Relaxed structures from a DFT study of these cases:
- a layer of atomic O on the Al/Rh-terminated RhAl(110) surface; 10.6 O atoms/nm²
- subsurface interstitial O under the Al/Rh-terminated RhAl(110) surface
- inward diffusion of O at the Al/Rh-terminated RhAl(110) surface
- outward diffusion of O at the Al/Rh-terminated RhAl(110) surface
- the transition state for diffusion of O into the Al/Rh-terminated RhAl(110) surface

They can include metastable forms, forms that only their symmetry keeps from distorting, and reference structures, such as a clean host or a free molecule. Many lattices were held, and may come from another functional. Learned potentials proposed many of the starting structures, and made any amorphous part.

A slab (36 Al, 8 O and 36 Rh atoms), relaxed in rev-vdW-DF2 with the first 24 atoms held:
80
Lattice="8.9631 0 0 -2.9877 8.4505 0 0 0 24.1" pbc="T T F"
Rh 4.482 0 5.5
Al 1.992 0.704 5.5
Rh -0.498 1.408 5.5
Al 5.975 2.113 5.5
Rh 3.486 2.817 5.5
Al 0.996 3.521 5.5
Rh -1.494 4.225 5.5
Al 4.979 4.929 5.5
Rh 2.49 5.634 5.5
Al 0 6.338 5.5
Rh -2.49 7.042 5.5
Al 3.984 7.746 5.5
Al 0 0 7.613
Rh 6.473 0.704 7.613
Al 3.984 1.408 7.613
Rh 1.494 2.113 7.613
Al -0.996 2.817 7.613
Rh 5.477 3.521 7.613
Al 2.988 4.225 7.613
Rh 0.498 4.929 7.613
Al -1.992 5.634 7.613
Rh 4.482 6.338 7.613
Al 1.992 7.042 7.613
Rh -0.498 7.746 7.613
Rh 4.481 0 9.717
Al 1.994 0.701 9.705
Rh -0.494 1.407 9.723
Al 5.975 2.113 9.708
Rh 3.482 2.818 9.723
Al 0.994 3.524 9.705
Rh -1.494 4.225 9.716
Al 4.981 4.926 9.705
Rh 2.493 5.632 9.723
Al 0 6.338 9.708
Rh 6.47 7.044 9.723
Al 3.982 7.75 9.705
Rh 6.476 0.703 11.792
Rh 1.494 2.113 11.794
Rh 5.475 3.523 11.792
Rh 0.501 4.929 11.792
Rh 4.481 6.338 11.794
Rh -0.501 7.748 11.792
Al 0 0 11.895
Al 3.987 1.422 11.863
Al 7.964 2.804 11.863
Al 2.988 4.225 11.895
Al -1.989 5.647 11.863
Al 1.989 7.029 11.863
Rh 4.481 0.001 13.834
Rh -1.495 4.226 13.834
Al 1.985 0.744 13.902
Rh 8.448 1.391 13.946
Rh 3.502 2.835 13.947
Al 1.002 3.483 13.902
Al 4.973 4.969 13.902
Rh 2.473 5.617 13.947
Rh -2.473 7.061 13.947
Al 3.99 7.709 13.902
Al 5.975 2.113 13.958
Al 0 6.339 13.957
Rh 6.337 0.58 15.808
Rh 5.61 3.645 15.808
Rh 0.362 4.806 15.807
Rh -0.365 7.87 15.808
Rh 1.494 2.114 15.861
Rh 4.482 6.339 15.861
Al 0 0.001 16.312
Al 2.989 4.225 16.312
O 7.465 4.224 17.084
O 1.49 8.449 17.084
O -0.112 1.494 17.328
O 3.103 2.734 17.33
O 2.876 5.718 17.329
O 6.091 6.96 17.33
Al 4.551 1.751 17.39
Al 7.398 2.472 17.389
Al -1.424 5.977 17.39
Al 1.424 6.696 17.39
O 5.977 2.106 18.331
O 0.001 6.331 18.33

A slab (36 Al, 8 O and 36 Rh atoms), relaxed in rev-vdW-DF2 with the first 24 atoms held:
80
Lattice="8.9631 0 0 -2.9877 8.4505 0 0 0 24.1" pbc="T T F"
Rh 4.482 0 5.5
Al 1.992 0.704 5.5
Rh -0.498 1.408 5.5
Al 5.975 2.113 5.5
Rh 3.486 2.817 5.5
Al 0.996 3.521 5.5
Rh -1.494 4.225 5.5
Al 4.979 4.929 5.5
Rh 2.49 5.634 5.5
Al 0 6.338 5.5
Rh -2.49 7.042 5.5
Al 3.984 7.746 5.5
Al 0 0 7.613
Rh 6.473 0.704 7.613
Al 3.984 1.408 7.613
Rh 1.494 2.113 7.613
Al -0.996 2.817 7.613
Rh 5.477 3.521 7.613
Al 2.988 4.225 7.613
Rh 0.498 4.929 7.613
Al -1.992 5.634 7.613
Rh 4.482 6.338 7.613
Al 1.992 7.042 7.613
Rh -0.498 7.746 7.613
Rh 4.481 0.001 9.722
Al 1.994 0.707 9.705
Rh -0.493 1.41 9.72
Al 5.972 2.11 9.705
Rh 3.485 2.815 9.729
Al 1 3.521 9.705
Rh 7.463 4.223 9.719
Al 4.976 4.926 9.705
Rh 2.491 5.634 9.725
Al 0.002 6.339 9.703
Rh -2.491 7.042 9.719
Al 3.981 7.747 9.702
Rh 6.475 0.702 11.787
Rh 1.498 2.113 11.81
Rh 5.464 3.513 11.806
Rh 0.494 4.929 11.786
Rh 4.479 6.339 11.792
Rh -0.493 7.753 11.787
Al 3.983 1.405 11.901
Al 7.963 2.82 11.853
Al 2.983 4.217 11.886
Al -1.99 5.635 11.854
Al 1.989 7.056 11.88
Al -2.986 8.449 11.861
Rh 4.465 0.009 13.943
Al 1.983 0.694 13.922
Rh 8.431 1.436 13.883
Al 5.952 2.102 13.923
Al 0.988 3.531 13.917
Rh 7.465 4.228 13.9
Al 4.981 4.918 13.886
Rh 2.495 5.624 13.9
Al 0.034 6.345 13.902
Rh -2.461 7.019 13.884
Al 3.989 7.742 13.916
Rh 3.461 2.829 14.003
Rh 6.5 0.671 15.84
Rh 5.521 3.551 15.837
Rh 0.483 4.951 15.831
Rh 4.519 6.308 15.826
Rh 1.393 2.071 15.891
Rh -0.525 7.728 15.872
Al 7.98 2.743 16.278
Al 2.941 4.191 16.445
Al -2.003 5.668 16.366
Al 4.225 1.512 16.948
O 2.57 0.95 17.059
O 7.325 4.124 17.198
O 8.469 1.301 17.256
O 4.092 3.219 17.42
O 1.991 5.444 17.365
O -1.844 7.097 17.444
Al 2.755 7.018 17.53
Al 5.637 8.026 17.469
O 5.179 0.203 17.617
O 4.405 6.963 18.123

A slab (36 Al, 8 O and 36 Rh atoms), relaxed in rev-vdW-DF2 with the first 24 atoms held:
80
Lattice="8.9631 0 0 -2.9877 8.4505 0 0 0 24.1" pbc="T T F"
Rh 4.482 0 5.5
Al 1.992 0.704 5.5
Rh -0.498 1.408 5.5
Al 5.975 2.113 5.5
Rh 3.486 2.817 5.5
Al 0.996 3.521 5.5
Rh -1.494 4.225 5.5
Al 4.979 4.929 5.5
Rh 2.49 5.634 5.5
Al 0 6.338 5.5
Rh -2.49 7.042 5.5
Al 3.984 7.746 5.5
Al 0 0 7.613
Rh 6.473 0.704 7.613
Al 3.984 1.408 7.613
Rh 1.494 2.113 7.613
Al -0.996 2.817 7.613
Rh 5.477 3.521 7.613
Al 2.988 4.225 7.613
Rh 0.498 4.929 7.613
Al -1.992 5.634 7.613
Rh 4.482 6.338 7.613
Al 1.992 7.042 7.613
Rh -0.498 7.746 7.613
Rh 4.481 0.005 9.716
Al 1.986 0.708 9.725
Rh -0.489 1.414 9.73
Al 5.98 2.111 9.703
Rh 3.478 2.813 9.72
Al 0.992 3.525 9.719
Rh 7.469 4.221 9.718
Al 4.988 4.924 9.7
Rh 2.494 5.63 9.715
Al -0.002 6.336 9.717
Rh -2.485 7.048 9.712
Al 3.994 7.749 9.705
Rh 6.495 0.714 11.796
Rh 1.482 2.135 11.846
Rh 5.474 3.503 11.791
Rh 0.508 4.931 11.825
Al -1.98 5.646 11.846
Rh 4.531 6.337 11.767
Al 1.99 7.05 11.802
Rh -0.523 7.747 11.802
Al 0.008 0.028 11.906
Al 3.972 1.424 11.854
Al -0.984 2.809 11.881
Al 3.004 4.206 11.851
Rh 7.435 4.214 13.845
Rh 2.628 5.697 13.757
Al 4.063 7.713 13.847
Rh 1.461 8.435 13.785
Al 1.968 0.762 13.933
Al 5.007 4.881 13.922
Al 5.933 2.027 13.963
Rh 3.474 2.837 13.977
Al -0.024 6.327 13.992
Rh -2.473 7.045 13.977
Rh 8.432 1.476 14.07
Al 1.052 3.607 14.092
O 1.078 5.386 15.172
Rh 6.327 0.372 15.793
Rh 4.452 6.208 15.824
Rh -0.46 7.894 15.836
Rh 5.815 3.476 15.884
Rh 1.514 2.037 16.011
Rh -0.425 3.763 16.183
Al 5.933 8.25 16.347
Al 3.379 3.733 16.468
Al -1.847 5.77 16.503
Al 1.352 6.086 16.882
O 1.384 7.888 17.102
O 2.858 5.254 17.201
Al 7.446 1.976 17.391
O 3.183 2.225 17.441
O -0.27 5.455 17.416
O 5.928 6.75 17.363
O 0.065 1.165 17.499
Al 4.59 1.182 17.475
O 6.016 1.672 18.355

A slab (36 Al, 8 O and 36 Rh atoms), relaxed in rev-vdW-DF2 with the first 24 atoms held:
80
Lattice="8.9631 0 0 -2.9877 8.4505 0 0 0 24.1" pbc="T T F"
Rh 4.482 0 5.5
Al 1.992 0.704 5.5
Rh -0.498 1.408 5.5
Al 5.975 2.113 5.5
Rh 3.486 2.817 5.5
Al 0.996 3.521 5.5
Rh -1.494 4.225 5.5
Al 4.979 4.929 5.5
Rh 2.49 5.634 5.5
Al 0 6.338 5.5
Rh -2.49 7.042 5.5
Al 3.984 7.746 5.5
Al 0 0 7.613
Rh 6.473 0.704 7.613
Al 3.984 1.408 7.613
Rh 1.494 2.113 7.613
Al -0.996 2.817 7.613
Rh 5.477 3.521 7.613
Al 2.988 4.225 7.613
Rh 0.498 4.929 7.613
Al -1.992 5.634 7.613
Rh 4.482 6.338 7.613
Al 1.992 7.042 7.613
Rh -0.498 7.746 7.613
Al 1.986 0.7 9.706
Rh -0.495 1.406 9.717
Al 5.975 2.119 9.713
Rh 3.481 2.822 9.72
Al 0.989 3.526 9.704
Rh 7.466 4.228 9.721
Al 4.981 4.928 9.714
Rh 2.494 5.634 9.723
Al -0.004 6.336 9.704
Rh 6.466 7.037 9.727
Al 3.99 7.739 9.711
Rh 1.494 8.448 9.715
Rh 6.498 0.697 11.776
Al 3.98 1.408 11.816
Rh 1.472 2.116 11.785
Al 7.961 2.807 11.846
Rh 5.465 3.531 11.822
Rh 0.489 4.935 11.802
Rh 4.492 6.324 11.833
Al 1.993 7.029 11.845
Rh -0.516 7.733 11.792
Al 2.977 4.242 11.869
Al 6.962 5.642 11.884
Al 5.976 8.428 11.899
Rh 4.498 0.013 13.784
Rh 3.41 2.783 13.831
Al 1.944 0.741 13.858
Al 5.976 2.107 13.889
Al 0.97 3.566 13.937
Rh 7.449 4.208 13.875
Rh 2.483 5.638 13.944
Al 4 7.711 13.917
Rh 8.446 1.416 13.958
Al 0.02 6.395 13.976
Rh -2.453 7.021 14.032
Al 4.935 4.911 14.071
O 4.421 3.694 15.585
Rh 6.333 0.64 15.765
Rh 1.5 2.18 15.833
Rh -0.34 8.026 15.801
Rh 0.168 4.913 15.888
Rh 4.506 6.503 15.979
Rh 6.33 4.616 16.232
Al 0.029 0.104 16.347
Al 7.825 2.66 16.404
Al 2.765 4.412 16.418
Al 4.513 2.211 16.871
O 4.579 0.375 17.069
O -0.012 1.634 17.3
O 6.201 2.805 17.303
O 2.856 5.983 17.327
O 2.956 2.89 17.394
Al -1.421 6.374 17.41
Al 1.455 7.048 17.373
O 5.997 7.237 17.564
O 0.064 6.565 18.317

A slab (36 Al, 8 O and 36 Rh atoms), relaxed in rev-vdW-DF2 with the first 24 atoms held:
80
Lattice="8.9631 0 0 -2.9877 8.4505 0 0 0 24.1" pbc="T T F"
Rh 4.482 0 5.5
Al 1.992 0.704 5.5
Rh -0.498 1.408 5.5
Al 5.975 2.113 5.5
Rh 3.486 2.817 5.5
Al 0.996 3.521 5.5
Rh -1.494 4.225 5.5
Al 4.979 4.929 5.5
Rh 2.49 5.634 5.5
Al 0 6.338 5.5
Rh -2.49 7.042 5.5
Al 3.984 7.746 5.5
Al 0 0 7.613
Rh 6.473 0.704 7.613
Al 3.984 1.408 7.613
Rh 1.494 2.113 7.613
Al -0.996 2.817 7.613
Rh 5.477 3.521 7.613
Al 2.988 4.225 7.613
Rh 0.498 4.929 7.613
Al -1.992 5.634 7.613
Rh 4.482 6.338 7.613
Al 1.992 7.042 7.613
Rh -0.498 7.746 7.613
Rh 4.477 -0.001 9.717
Al 1.985 0.702 9.722
Rh -0.48 1.416 9.723
Al 5.981 2.116 9.703
Rh 3.475 2.822 9.716
Al 0.99 3.524 9.728
Rh 7.464 4.221 9.719
Al 4.979 4.931 9.707
Rh 2.494 5.623 9.719
Al -0.009 6.331 9.718
Rh 6.468 7.046 9.709
Al 3.993 7.748 9.703
Rh 6.514 0.717 11.763
Al 3.969 1.461 11.807
Rh 1.49 2.119 11.843
Rh 5.463 3.528 11.795
Rh 0.482 4.918 11.817
Al -1.995 5.651 11.83
Rh 4.495 6.344 11.797
Al 1.999 6.978 11.79
Rh -0.534 7.738 11.808
Al -0.003 0.029 11.917
Al -0.985 2.801 11.897
Al 2.981 4.226 11.913
Rh 1.518 8.443 13.637
Rh 7.444 4.269 13.84
Al 5.982 2.096 13.907
Rh 2.423 5.637 13.906
Rh 6.373 6.998 13.917
Al 3.971 7.743 13.922
Al 2.022 0.687 13.961
Rh 3.494 2.815 14.008
Al 1.057 3.508 14.023
Al 4.947 4.888 13.963
Rh -0.473 1.449 14.12
Al 0.006 6.346 14.076
Rh 5.972 0.526 15.76
O -1.496 7.159 15.842
Rh 5.764 3.548 15.879
Rh 4.27 6.232 15.858
Rh 0.459 8.179 15.89
Rh 1.627 1.947 16.016
Rh -0.256 3.853 16.082
Al 3.208 3.877 16.46
Al 5.946 8.016 16.516
Al -1.937 5.61 16.823
Al 7.569 1.972 17.054
O 2.646 5.402 17.203
O 0.096 1.064 17.42
Al 1.173 6.337 17.395
O 5.697 6.551 17.544
O 3.208 2.469 17.578
O -0.299 5.344 17.562
Al 4.389 1.168 17.754
O 6.088 1.579 17.953
O 0.933 7.947 18.124

A slab (36 Al, 8 O and 36 Rh atoms), relaxed in rev-vdW-DF2 with the first 24 atoms held:
80
Lattice="8.9631 0 0 -2.9877 8.4505 0 0 0 24.1" pbc="T T F"
Rh 4.482 0 5.5
Al 1.992 0.704 5.5
Rh -0.498 1.408 5.5
Al 5.975 2.113 5.5
Rh 3.486 2.817 5.5
Al 0.996 3.521 5.5
Rh -1.494 4.225 5.5
Al 4.979 4.929 5.5
Rh 2.49 5.634 5.5
Al 0 6.338 5.5
Rh -2.49 7.042 5.5
Al 3.984 7.746 5.5
Al 0 0 7.613
Rh 6.473 0.704 7.613
Al 3.984 1.408 7.613
Rh 1.494 2.113 7.613
Al -0.996 2.817 7.613
Rh 5.477 3.521 7.613
Al 2.988 4.225 7.613
Rh 0.498 4.929 7.613
Al -1.992 5.634 7.613
Rh 4.482 6.338 7.613
Al 1.992 7.042 7.613
Rh -0.498 7.746 7.613
Rh 4.482 0 9.72
Al 1.988 0.701 9.708
Rh -0.499 1.412 9.716
Al 5.981 2.117 9.706
Rh 3.487 2.819 9.726
Al 0.988 3.528 9.703
Rh -1.494 4.225 9.727
Al 4.988 4.922 9.703
Rh 2.489 5.632 9.726
Al -0.005 6.334 9.706
Rh -2.489 7.039 9.716
Al 3.987 7.75 9.708
Rh 6.494 0.718 11.791
Al 3.989 1.429 11.839
Rh 1.471 2.128 11.785
Rh 5.508 3.528 11.82
Rh 0.468 4.923 11.82
Rh 4.505 6.323 11.785
Al 1.987 7.022 11.839
Rh -0.518 7.733 11.79
Al 0 0 11.864
Al -1.001 2.829 11.906
Al 2.988 4.225 11.861
Al -1.986 5.621 11.906
Rh 4.482 0 13.773
Al 1.996 0.766 13.824
Al 3.98 7.684 13.823
Rh 3.511 2.858 13.884
Al 0.985 3.548 13.947
Al 4.991 4.902 13.948
Rh 2.466 5.592 13.883
Rh 8.464 1.408 13.964
Al 5.96 2.149 13.984
Al 0.016 6.302 13.983
Rh -2.488 7.042 13.964
Rh -1.493 4.225 14.087
Rh 6.384 0.511 15.729
Rh -0.408 7.938 15.729
Rh 1.611 2.17 15.793
Rh 4.365 6.281 15.793
Rh 5.504 3.643 16.086
Rh 0.476 4.814 16.081
Al 0.001 0.002 16.308
O 4.482 0 16.507
Al 7.902 2.618 16.462
Al 2.988 4.226 16.488
Al -1.928 5.834 16.467
O 0.149 1.533 17.231
O 5.826 6.923 17.232
O 6.365 2.064 17.381
O 3.808 2.875 17.376
O 2.167 5.578 17.376
O -0.391 6.386 17.385
Al 4.698 1.349 17.805
Al 1.277 7.102 17.806
O 4.482 0.001 18.933

A slab (36 Al, 8 O and 36 Rh atoms), relaxed in rev-vdW-DF2 with the first 24 atoms held:
80
Lattice="8.9631 0 0 -2.9877 8.4505 0 0 0 24.1" pbc="T T F"
Rh 4.482 0 5.5
Al 1.992 0.704 5.5
Rh -0.498 1.408 5.5
Al 5.975 2.113 5.5
Rh 3.486 2.817 5.5
Al 0.996 3.521 5.5
Rh -1.494 4.225 5.5
Al 4.979 4.929 5.5
Rh 2.49 5.634 5.5
Al 0 6.338 5.5
Rh -2.49 7.042 5.5
Al 3.984 7.746 5.5
Al 0 0 7.613
Rh 6.473 0.704 7.613
Al 3.984 1.408 7.613
Rh 1.494 2.113 7.613
Al -0.996 2.817 7.613
Rh 5.477 3.521 7.613
Al 2.988 4.225 7.613
Rh 0.498 4.929 7.613
Al -1.992 5.634 7.613
Rh 4.482 6.338 7.613
Al 1.992 7.042 7.613
Rh -0.498 7.746 7.613
Al 1.98 0.703 9.713
Rh -0.49 1.413 9.718
Al 5.973 2.113 9.72
Rh 3.472 2.82 9.732
Al 0.992 3.521 9.715
Rh -1.483 4.225 9.699
Al 4.983 4.933 9.704
Rh 2.496 5.629 9.723
Al -0.002 6.338 9.711
Rh -2.489 7.051 9.72
Al 3.99 7.746 9.707
Rh 1.493 8.442 9.713
Rh 6.522 0.633 11.77
Al 3.933 1.377 11.754
Rh 1.493 2.123 11.842
Rh 5.472 3.61 11.751
Rh 0.482 4.922 11.792
Al -1.999 5.675 11.833
Rh 4.481 6.334 11.817
Al 1.986 6.975 11.846
Rh -0.496 7.749 11.828
Al 7.936 2.781 11.864
Al 2.957 4.249 11.928
Al -2.975 8.441 11.899
O 4.759 1.798 13.307
Rh 7.443 4.264 13.782
Al 1.972 0.769 13.932
Al 4.012 7.7 13.926
Rh 1.557 8.23 13.879
Rh 8.447 1.372 13.978
Al 0.91 3.528 13.955
Al 4.978 5.015 13.953
Rh 2.397 5.617 14.04
Al -0.031 6.316 14.041
Rh -2.477 7.062 14.002
Rh 3.367 3.062 14.161
Al 6.167 2.224 14.323
Rh -0.436 7.938 15.844
Rh 6.313 0.472 15.909
Rh 1.441 2.156 15.917
Rh 0.035 4.676 15.939
Rh 4.399 6.352 15.911
Rh 5.856 3.962 15.975
Al 8.91 0.011 16.343
Al 2.888 4.281 16.417
Al 7.604 2.598 17.063
Al -1.695 5.995 17.084
O 4.475 0.079 17.248
Al 4.608 1.868 17.343
Al 1.311 6.749 17.342
O -0.034 1.483 17.38
O 3.12 2.783 17.373
O 2.765 5.785 17.38
O 5.873 7.013 17.417
O 6.117 2.436 18.048
O -0.194 6.168 18.049

A slab (36 Al, 8 O and 36 Rh atoms), relaxed in rev-vdW-DF2 with the first 24 atoms held:
80
Lattice="8.9631 0 0 -2.9877 8.4505 0 0 0 24.1" pbc="T T F"
Rh 4.482 0 5.5
Al 1.992 0.704 5.5
Rh -0.498 1.408 5.5
Al 5.975 2.113 5.5
Rh 3.486 2.817 5.5
Al 0.996 3.521 5.5
Rh -1.494 4.225 5.5
Al 4.979 4.929 5.5
Rh 2.49 5.634 5.5
Al 0 6.338 5.5
Rh -2.49 7.042 5.5
Al 3.984 7.746 5.5
Al 0 0 7.613
Rh 6.473 0.704 7.613
Al 3.984 1.408 7.613
Rh 1.494 2.113 7.613
Al -0.996 2.817 7.613
Rh 5.477 3.521 7.613
Al 2.988 4.225 7.613
Rh 0.498 4.929 7.613
Al -1.992 5.634 7.613
Rh 4.482 6.338 7.613
Al 1.992 7.042 7.613
Rh -0.498 7.746 7.613
Al 1.996 0.716 9.722
Rh -0.49 1.409 9.745
Al 5.962 2.127 9.685
Rh 3.483 2.827 9.723
Al 0.999 3.521 9.722
Rh -1.486 4.233 9.725
Al 4.986 4.921 9.71
Rh 2.49 5.626 9.724
Al 0.006 6.34 9.722
Rh -2.478 7.039 9.719
Al 3.986 7.726 9.687
Rh 1.453 8.445 9.691
Rh 6.343 0.676 11.645
Rh 5.496 3.514 11.813
Rh 0.524 4.938 11.825
Rh 4.495 6.294 11.793
Rh -0.499 7.753 11.845
Al -2.885 8.415 11.82
Al 3.973 1.433 11.863
Rh 1.511 2.144 11.867
Al -0.976 2.807 11.858
Al 3.018 4.234 11.904
Al -1.986 5.665 11.882
Al 1.993 7.011 11.875
O 7.895 0.467 13.091
Rh 4.508 0.019 13.843
Rh -1.467 4.212 13.816
Al 2.004 0.774 13.994
Al 5.968 2.089 13.972
Rh 3.554 2.865 14.003
Al 1.158 3.58 13.986
Al 5.045 4.922 13.985
Rh 2.482 5.666 14.021
Al 0.059 6.318 14.022
Al 3.991 7.631 13.98
Rh -2.341 7.001 14.123
Rh -0.364 1.748 14.572
Rh 6.484 0.553 15.871
Rh 5.965 3.562 15.925
Rh 4.532 6.277 15.922
Rh -0.278 7.93 15.908
Rh -0.044 4.058 16.039
Rh 1.773 2.094 16.084
Al 3.445 3.93 16.468
Al -1.769 5.795 16.473
Al -2.852 8.339 16.515
Al 1.698 6.44 16.663
O -0.011 5.938 17.097
O 1.637 8.198 17.128
Al 7.816 2.251 17.276
O 2.962 5.42 17.308
O 6.078 6.79 17.421
Al 4.813 1.485 17.487
O 3.379 2.462 17.519
O 0.279 1.267 17.642
O 6.3 2.093 18.187

A slab (36 Al, 8 O and 36 Rh atoms), relaxed in rev-vdW-DF2 with the first 24 atoms held:
80
Lattice="8.9631 0 0 -2.9877 8.4505 0 0 0 24.1" pbc="T T F"
Rh 4.482 0 5.5
Al 1.992 0.704 5.5
Rh -0.498 1.408 5.5
Al 5.975 2.113 5.5
Rh 3.486 2.817 5.5
Al 0.996 3.521 5.5
Rh -1.494 4.225 5.5
Al 4.979 4.929 5.5
Rh 2.49 5.634 5.5
Al 0 6.338 5.5
Rh -2.49 7.042 5.5
Al 3.984 7.746 5.5
Al 0 0 7.613
Rh 6.473 0.704 7.613
Al 3.984 1.408 7.613
Rh 1.494 2.113 7.613
Al -0.996 2.817 7.613
Rh 5.477 3.521 7.613
Al 2.988 4.225 7.613
Rh 0.498 4.929 7.613
Al -1.992 5.634 7.613
Rh 4.482 6.338 7.613
Al 1.992 7.042 7.613
Rh -0.498 7.746 7.613
Rh 4.469 0.001 9.733
Al 1.992 0.707 9.712
Rh -0.499 1.416 9.726
Al 5.957 2.109 9.729
Rh 3.472 2.817 9.744
Al 0.994 3.537 9.723
Rh 7.455 4.205 9.709
Al 4.991 4.905 9.674
Rh 2.501 5.632 9.744
Al 0.009 6.317 9.719
Rh -2.43 7.059 9.67
Al 3.983 7.769 9.683
Rh 4.712 6.4 11.617
Rh 6.462 0.68 11.816
Rh 1.484 2.115 11.821
Rh 5.431 3.546 11.827
Rh 0.452 4.888 11.846
Rh -0.534 7.737 11.825
Al 0.006 0.038 11.901
Al 3.974 1.437 11.907
Al 7.925 2.774 11.865
Al -1.96 5.624 11.852
Al 1.902 7.051 11.856
Al 2.964 4.29 11.981
O 3.091 6.047 12.888
Rh 7.423 4.187 13.848
Al 1.939 0.7 13.924
Al 0.9 3.377 13.939
Al 3.891 7.559 13.889
Rh 1.413 8.439 13.878
Rh 8.378 1.331 13.993
Al 5.902 2.068 13.977
Rh 3.433 2.864 14.019
Al 4.983 4.866 14.043
Al -0.112 6.314 14.018
Rh 6.414 7.001 14.024
Rh 2.09 5.419 14.644
Rh 6.335 0.463 15.795
Rh 1.48 2.019 15.902
Rh 5.818 3.573 15.948
Rh -0.42 7.868 15.889
Rh 4.338 6.23 15.97
Rh -0.014 4.267 16.072
Al 5.938 8.351 16.341
Al 3.119 4.037 16.591
Al -1.91 5.761 16.572
Al 1.58 6.466 16.946
Al 7.594 2.385 17.201
O 1.519 8.261 17.167
O -0.191 6.061 17.28
O -0.007 1.308 17.441
Al 4.605 1.568 17.388
O 3.105 2.465 17.433
O 5.928 6.866 17.352
O 2.914 5.511 17.621
O 6.062 2.239 18.109

A slab (36 Al, 8 O and 36 Rh atoms), relaxed in rev-vdW-DF2 with the first 24 atoms held:
80
Lattice="8.9631 0 0 -2.9877 8.4505 0 0 0 24.1" pbc="T T F"
Rh 4.482 0 5.5
Al 1.992 0.704 5.5
Rh -0.498 1.408 5.5
Al 5.975 2.113 5.5
Rh 3.486 2.817 5.5
Al 0.996 3.521 5.5
Rh -1.494 4.225 5.5
Al 4.979 4.929 5.5
Rh 2.49 5.634 5.5
Al 0 6.338 5.5
Rh -2.49 7.042 5.5
Al 3.984 7.746 5.5
Al 0 0 7.613
Rh 6.473 0.704 7.613
Al 3.984 1.408 7.613
Rh 1.494 2.113 7.613
Al -0.996 2.817 7.613
Rh 5.477 3.521 7.613
Al 2.988 4.225 7.613
Rh 0.498 4.929 7.613
Al -1.992 5.634 7.613
Rh 4.482 6.338 7.613
Al 1.992 7.042 7.613
Rh -0.498 7.746 7.613
Al 2.005 0.678 9.678
Rh -0.489 1.406 9.733
Al 5.981 2.095 9.725
Rh 3.543 2.833 9.666
Al 0.997 3.547 9.676
Rh 7.456 4.227 9.727
Al 4.978 4.932 9.72
Rh 2.492 5.645 9.732
Al -0.016 6.335 9.729
Rh 6.458 7.044 9.74
Al 3.98 7.762 9.734
Rh 1.481 8.431 9.713
Rh 1.725 2.187 11.604
Al 7.885 2.807 11.845
Rh 5.438 3.516 11.823
Rh 0.483 4.898 11.809
Rh 4.473 6.347 11.843
Rh -0.549 7.764 11.828
Rh 6.417 0.666 11.854
Al 4.016 1.397 11.868
Al 3 4.269 11.904
Al 6.95 5.669 11.896
Al 1.944 6.991 11.882
Al 8.93 0.037 11.974
O 0.124 1.772 12.841
Rh 7.378 4.196 13.821
Al 0.919 3.398 13.93
Rh 1.433 8.381 13.866
Al 1.991 0.687 13.989
Rh 3.421 2.814 13.977
Al 4.932 4.921 13.989
Rh 2.396 5.554 13.996
Al -0.073 6.242 14.012
Rh 6.413 7.086 14.045
Al 3.89 7.633 13.974
Al 5.821 2.072 14.079
Rh 8.148 1.298 14.628
Rh -0.015 4.505 15.893
Rh 4.387 6.271 15.941
Rh -0.457 7.752 15.883
Rh 6.113 0.372 15.961
Rh 1.449 2.032 15.968
Rh 5.823 3.735 15.953
Al 3.052 4.08 16.342
Al -2.948 8.337 16.585
Al 7.657 2.341 17.013
Al -1.79 5.717 17.092
O 2.742 5.556 17.318
Al 1.233 6.436 17.347
Al 4.483 1.557 17.386
O 3.112 2.613 17.382
O 1.281 8.228 17.352
O 5.887 6.837 17.531
O 0.08 1.387 17.597
O 6.097 2.074 17.898
O -0.247 5.752 18.026

A slab (36 Al, 8 O and 36 Rh atoms), relaxed in rev-vdW-DF2 with the first 24 atoms held:
80
Lattice="8.9631 0 0 -2.9877 8.4505 0 0 0 24.1" pbc="T T F"
Rh 4.482 0 5.5
Al 1.992 0.704 5.5
Rh -0.498 1.408 5.5
Al 5.975 2.113 5.5
Rh 3.486 2.817 5.5
Al 0.996 3.521 5.5
Rh -1.494 4.225 5.5
Al 4.979 4.929 5.5
Rh 2.49 5.634 5.5
Al 0 6.338 5.5
Rh -2.49 7.042 5.5
Al 3.984 7.746 5.5
Al 0 0 7.613
Rh 6.473 0.704 7.613
Al 3.984 1.408 7.613
Rh 1.494 2.113 7.613
Al -0.996 2.817 7.613
Rh 5.477 3.521 7.613
Al 2.988 4.225 7.613
Rh 0.498 4.929 7.613
Al -1.992 5.634 7.613
Rh 4.482 6.338 7.613
Al 1.992 7.042 7.613
Rh -0.498 7.746 7.613
Rh 4.484 -0.001 9.719
Al 1.99 0.701 9.709
Rh -0.491 1.407 9.723
Al 5.973 2.117 9.71
Rh 3.478 2.819 9.724
Al 0.992 3.525 9.705
Rh 7.466 4.226 9.719
Al 4.979 4.926 9.71
Rh 2.493 5.633 9.724
Al -0.001 6.336 9.704
Rh 6.468 7.041 9.72
Al 3.987 7.745 9.705
Rh 6.493 0.701 11.784
Al 3.983 1.412 11.839
Rh 1.483 2.119 11.804
Al 7.965 2.802 11.846
Rh 5.465 3.526 11.813
Rh 0.491 4.926 11.801
Rh 4.486 6.337 11.808
Rh -0.506 7.736 11.788
Al 2.978 4.236 11.88
Al -1.996 5.648 11.861
Al 1.99 7.018 11.855
Al -2.985 8.442 11.896
Rh 7.445 4.211 13.834
Rh 1.513 8.444 13.804
Al 1.968 0.735 13.865
Al 5.975 2.096 13.914
Rh 3.436 2.799 13.887
Al 3.988 7.725 13.908
Rh 8.435 1.417 13.981
Al 0.977 3.544 13.96
Al 4.973 4.96 13.959
Rh 2.486 5.616 13.951
Al 0.015 6.351 13.972
Rh -2.458 7.057 13.973
Rh 6.319 0.615 15.837
O 4.286 3.434 15.798
Rh -0.382 7.947 15.791
Rh 1.479 2.104 15.865
Rh 0.097 4.806 15.9
Rh 4.508 6.426 15.876
Rh 6.138 4.272 16.161
Al 0.011 0.012 16.323
Al 7.874 2.589 16.523
Al 2.718 4.215 16.56
Al 4.364 1.986 17.035
O 4.495 0.166 17.08
Al -1.574 6.137 17.224
O 0.023 1.497 17.343
O 6.16 2.39 17.291
O 2.878 5.826 17.324
Al 1.428 6.82 17.255
O 5.94 7.103 17.488
O 2.845 2.709 17.602
O -0.016 6.231 18.078
